Relaxed crystal structures

Sr3ZnNb2O9 (P-3m1), relaxed in r2SCAN:
{"group": "P-3m1", "cell": {"a": 5.671, "c": 6.971}, "sites": [["Sr", "1a", 0, 0, 0], ["Sr", "2d", "1/3", "2/3", 0.3348], ["Zn", "1b", 0, 0, 0.5], ["Nb", "2d", "1/3", "2/3", 0.8208], ["O", "3e", 0.5, 0, 0], ["O", "6i", 0.1697, 0.8303, 0.6734]]}

NaSr4Nb3O12 (R-3), relaxed in r2SCAN:
{"group": "R-3", "cell": {"a": 5.74, "c": 28.186}, "sites": [["Na", "3a", 0, 0, 0], ["Sr", "6c", 0, 0, 0.1211], ["Sr", "6c", 0, 0, 0.3727], ["Nb", "3b", 0, 0, 0.5], ["Nb", "6c", 0, 0, 0.252], ["O", "18f", 0.0043, 0.448, 0.1276], ["O", "18f", 0.0191, 0.5792, 0.3808]]}

Na5Sr4Nb7O24 (R3), relaxed in r2SCAN:
{"group": "R3", "cell": {"a": 5.628, "c": 55.837}, "sites": [["Na", "3a", 0, 0, 0], ["Nb", "3a", 0, 0, 0.3747], ["Nb", "3a", 0, 0, 0.749], ["Nb", "3a", 0, 0, 0.1224], ["Nb", "3a", 0, 0, 0.4962], ["Nb", "3a", 0, 0, 0.8707], ["Nb", "3a", 0, 0, 0.2471], ["Nb", "3a", 0, 0, 0.6245], ["Sr", "3a", 0, 0, 0.6851], ["Na", "3a", 0, 0, 0.0551], ["Na", "3a", 0, 0, 0.4336], ["Na", "3a", 0, 0, 0.8077], ["Na", "3a", 0, 0, 0.182], ["Sr", "3a", 0, 0, 0.5599], ["Sr", "3a", 0, 0, 0.9375], ["Sr", "3a", 0, 0, 0.3138], ["O", "9b", 0.6465, 0.7511, 0.0238], ["O", "9b", 0.6601, 0.8974, 0.3988], ["O", "9b", 0.6681, 0.7724, 0.7733], ["O", "9b", 0.6679, 0.8921, 0.147], ["O", "9b", 0.6719, 0.7819, 0.5212], ["O", "9b", 0.6721, 0.8803, 0.8946], ["O", "9b", 0.668, 0.7869, 0.2673], ["O", "9b", 0.6805, 0.9064, 0.6419]]}

Na5Sr4Ta7O24 (R3), relaxed in r2SCAN:
{"group": "R3", "cell": {"a": 5.613, "c": 55.881}, "sites": [["Na", "3a", 0, 0, 0], ["Ta", "3a", 0, 0, 0.3758], ["Ta", "3a", 0, 0, 0.75], ["Ta", "3a", 0, 0, 0.1231], ["Ta", "3a", 0, 0, 0.4966], ["Ta", "3a", 0, 0, 0.8709], ["Ta", "3a", 0, 0, 0.2471], ["Ta", "3a", 0, 0, 0.6241], ["Sr", "3a", 0, 0, 0.6872], ["Na", "3a", 0, 0, 0.0546], ["Na", "3a", 0, 0, 0.434], ["Na", "3a", 0, 0, 0.8081], ["Na", "3a", 0, 0, 0.1822], ["Sr", "3a", 0, 0, 0.5596], ["Sr", "3a", 0, 0, 0.9385], ["Sr", "3a", 0, 0, 0.317], ["O", "9b", 0.6452, 0.7526, 0.0238], ["O", "9b", 0.6608, 0.8943, 0.3987], ["O", "9b", 0.67, 0.7766, 0.7731], ["O", "9b", 0.6696, 0.8891, 0.1465], ["O", "9b", 0.6729, 0.7863, 0.5204], ["O", "9b", 0.6712, 0.8773, 0.8937], ["O", "9b", 0.6647, 0.7865, 0.2662], ["O", "9b", 0.6781, 0.9079, 0.641]]}

Li5Sr4Ta7O24 (R3), relaxed in r2SCAN:
{"group": "R3", "cell": {"a": 5.495, "c": 55.545}, "sites": [["Li", "3a", 0, 0, 0], ["Ta", "3a", 0, 0, 0.3772], ["Ta", "3a", 0, 0, 0.7517], ["Ta", "3a", 0, 0, 0.1248], ["Ta", "3a", 0, 0, 0.4984], ["Ta", "3a", 0, 0, 0.8722], ["Ta", "3a", 0, 0, 0.2492], ["Ta", "3a", 0, 0, 0.6275], ["Sr", "3a", 0, 0, 0.6869], ["Li", "3a", 0, 0, 0.0444], ["Li", "3a", 0, 0, 0.4294], ["Li", "3a", 0, 0, 0.8037], ["Li", "3a", 0, 0, 0.1767], ["Sr", "3a", 0, 0, 0.5619], ["Sr", "3a", 0, 0, 0.9408], ["Sr", "3a", 0, 0, 0.3179], ["O", "9b", 0.6598, 0.7782, 0.0251], ["O", "9b", 0.6667, 0.9068, 0.4008], ["O", "9b", 0.6753, 0.748, 0.7756], ["O", "9b", 0.6762, 0.9246, 0.1492], ["O", "9b", 0.6769, 0.7564, 0.5227], ["O", "9b", 0.6767, 0.8821, 0.8967], ["O", "9b", 0.6659, 0.7931, 0.27], ["O", "9b", 0.6698, 0.8834, 0.6455]]}

Sr3Ti3O6(BO3)2 (P-62m), relaxed in r2SCAN:
{"group": "P-62m", "cell": {"a": 8.641, "c": 3.747}, "sites": [["Sr", "3f", 0.4112, 0, 0], ["Ti", "3g", 0.7636, 0, 0.5], ["B", "2d", "1/3", "2/3", 0.5], ["O", "3f", 0.735, 0, 0], ["O", "3g", 0.2007, 0, 0.5], ["O", "6k", 0.1693, 0.6523, 0.5]]}

Sr3CaNb2O9 (P-3c1), relaxed in r2SCAN:
{"group": "P-3c1", "cell": {"a": 5.806, "c": 14.224}, "sites": [["Sr", "2a", 0, 0, 0.25], ["Sr", "4d", "1/3", "2/3", 0.0916], ["Ca", "2b", 0, 0, 0], ["Nb", "4d", "1/3", "2/3", 0.3369], ["O", "6f", 0.4402, 0, 0.25], ["O", "12g", 0.1053, 0.3547, 0.9072]]}
